Relaxed crystal structures

Ca3BiCl3 (Pm-3m), relaxed in r2SCAN+rVV10:
{"group": "Pm-3m", "cell": {"a": 5.966}, "sites": [["Ca", "3c", 0, 0.5, 0.5], ["Bi", "1b", 0.5, 0.5, 0.5], ["Cl", "3d", 0.5, 0, 0]]}

CaCl2 (P42/nmc), relaxed in r2SCAN+rVV10:
{"group": "P4_2/nmc", "origin": 2, "cell": {"a": 4.712, "c": 6.674}, "sites": [["Ca", "2a", 0.75, 0.25, 0.75], ["Cl", "4d", 0.25, 0.25, 0.0134]]}

Ca2AgCl5 (Cm), relaxed in r2SCAN+rVV10:
{"group": "Cm", "cell": {"a": 12.305, "b": 4.046, "c": 9.713, "beta": 119.9}, "sites": [["Ca", "2a", 0, 0, 0], ["Ca", "2a", 0.4153, 0, 0.5884], ["Ag", "2a", 0.5901, 0, 0.3709], ["Cl", "2a", 0.5952, 0, 0.8989], ["Cl", "2a", 0.3973, 0, 0.0811], ["Cl", "2a", 0.8126, 0, 0.6807], ["Cl", "2a", 0.2056, 0, 0.2983], ["Cl", "2a", 0.017, 0, 0.5034]]}

CaICl (Pmn21), relaxed in r2SCAN+rVV10:
{"group": "Pmn2_1", "cell": {"a": 4.371, "b": 6.834, "c": 6.668}, "sites": [["Ca", "2a", 0, 0.7071, 0], ["I", "2a", 0, 0.1113, 0.2233], ["Cl", "2a", 0, 0.4119, 0.7165]]}

Ca3IrCl3 (Pm-3m), relaxed in r2SCAN+rVV10:
{"group": "Pm-3m", "cell": {"a": 5.605}, "sites": [["Ca", "3c", 0, 0.5, 0.5], ["Ir", "1b", 0.5, 0.5, 0.5], ["Cl", "3d", 0.5, 0, 0]]}

Ca2CuCl5 (C2/m), relaxed in r2SCAN+rVV10:
{"group": "C2/m", "cell": {"a": 12.74, "b": 4.104, "c": 10.074, "beta": 123.91}, "sites": [["Cu", "2a", 0, 0, 0], ["Ca", "4i", 0.8001, 0, 0.2101], ["Cl", "4i", 0.1694, 0, 0.24], ["Cl", "4i", 0.3897, 0, 0.1143], ["Cl", "2c", 0, 0, 0.5]]}

CaICl2 (P2/m), relaxed in r2SCAN+rVV10:
{"group": "P2/m", "cell": {"a": 7.057, "b": 4.164, "c": 9.504, "beta": 103.06}, "sites": [["Ca", "1a", 0, 0, 0], ["Ca", "1e", 0.5, 0.5, 0], ["Cl", "2m", 0.3838, 0, 0.1504], ["Cl", "2n", 0.877, 0.5, 0.1465], ["I", "2m", 0.1762, 0, 0.4703]]}

CaBrCl (Pmn21), relaxed in r2SCAN+rVV10:
{"group": "Pmn2_1", "cell": {"a": 4.21, "b": 6.298, "c": 6.71}, "sites": [["Ca", "2a", 0, 0.7315, 0], ["Br", "2a", 0, 0.0068, 0.344], ["Cl", "2a", 0, 0.4886, 0.6609]]}

CaCCl (C2/m), relaxed in r2SCAN:
{"group": "C2/m", "cell": {"a": 7.179, "b": 3.981, "c": 9.384, "beta": 93.86}, "sites": [["Ca", "4i", 0.6427, 0, 0.1827], ["Cl", "4i", 0.3239, 0, 0.3329], ["C", "4i", 0.9335, 0, 0.0398]]}
